Relaxed surfaces of YIr3B (Pm-3m)

Miller indices refer to the conventional cell with roughly a = 4.2 Å. A slab's termination, or an adsorbate's site, needn't be the most stable one. Unless it was free, the lattice is the bulk crystal's, which may come from another functional.

A (111) slab (3 B, 9 Ir and 3 Y atoms), relaxed in RPBE with the first 6 atoms held:
15
Lattice="6.0039 0 0 3.0019 5.1995 0 0 0 21.4277" pbc="T T F"
B 0 0 6.528
Y 3.002 1.733 7.557
Ir 6.004 1.647 7.737
Ir 4.429 4.376 7.737
Ir 7.579 4.376 7.737
B 6.004 3.466 8.851
Y 0 0 10.039
Ir 3.002 0.027 10.083
Ir 1.524 2.586 10.083
Ir 4.479 2.586 10.083
B 3.002 1.733 11.555
Ir 1.347 0.777 12.381
Ir 4.657 0.777 12.381
Ir 3.002 3.645 12.381
Y 6.004 3.466 12.647

A (111) slab (3 B, 9 Ir and 3 Y atoms), relaxed in RPBE with the first 9 atoms held:
15
Lattice="6.0039 0 0 3.0019 5.1995 0 0 0 21.4277" pbc="T T F"
Y 6.004 3.466 6.275
Ir 1.356 0.783 6.537
Ir 4.648 0.783 6.537
Ir 3.002 3.634 6.537
B 3.002 1.733 7.395
Y 0 0 8.851
Ir 3.002 0 8.851
Ir 1.501 2.6 8.851
Ir 4.503 2.6 8.851
B 6.004 3.466 10.093
Ir 6.004 1.644 11.193
Ir 4.425 4.378 11.193
Ir 7.582 4.378 11.193
Y 3.002 1.733 11.37
B 0 0 12.407

A (111) slab with CO added as an adsorbate (3 B, 1 C, 9 Ir, 1 O and 3 Y atoms), relaxed in RPBE with the first 6 atoms held:
17
Lattice="6.0039 0 0 3.0019 5.1995 0 0 0 21.4277" pbc="T T F"
B 0 0 6.528
Y 3.002 1.733 7.557
Ir 6.004 1.647 7.737
Ir 4.429 4.376 7.737
Ir 7.579 4.376 7.737
B 6.004 3.466 8.851
Ir 3.02 0.015 10.096
Ir 1.536 2.58 10.07
Ir 4.501 2.576 10.098
Y 3.015 5.192 10.057
B 2.999 1.735 11.5
Ir 1.424 0.726 12.376
Ir 3.085 3.603 12.375
Ir 4.589 0.817 12.604
Y 6.051 3.44 12.6
C 4.813 0.68 14.436
O 4.877 0.633 15.603

A (111) slab with CO added as an adsorbate (3 B, 1 C, 9 Ir, 1 O and 3 Y atoms), relaxed in RPBE with the first 6 atoms held:
17
Lattice="6.0039 0 0 3.0019 5.1995 0 0 0 21.4277" pbc="T T F"
B 0 0 6.528
Y 3.002 1.733 7.557
Ir 6.004 1.647 7.737
Ir 4.429 4.376 7.737
Ir 7.579 4.376 7.737
B 6.004 3.466 8.851
Ir 2.977 0.006 10.1
Ir 1.493 2.576 10.1
Ir 4.45 2.569 10.05
Y 8.993 5.192 10.059
B 3.027 1.748 11.502
Ir 1.394 0.805 12.366
Ir 4.63 0.778 12.439
Ir 2.989 3.621 12.439
Y 5.913 3.414 12.723
C 7.926 4.576 13.847
O 7.23 4.175 14.78

A (111) slab with CO added as an adsorbate (3 B, 1 C, 9 Ir, 1 O and 3 Y atoms), relaxed in RPBE with the first 6 atoms held:
17
Lattice="6.0039 0 0 3.0019 5.1995 0 0 0 21.4277" pbc="T T F"
B 0 0 6.528
Y 3.002 1.733 7.557
Ir 6.004 1.647 7.737
Ir 4.429 4.376 7.737
Ir 7.579 4.376 7.737
B 6.004 3.466 8.851
Y 0 0 10.04
Ir 3.002 0.013 10.12
Ir 1.512 2.593 10.12
Ir 4.492 2.593 10.12
B 3.002 1.733 11.528
Ir 1.345 0.777 12.387
Ir 4.659 0.777 12.387
Ir 3.002 3.646 12.387
Y 6.004 3.466 12.616
C 0 0 13.902
O 0 0 15.104
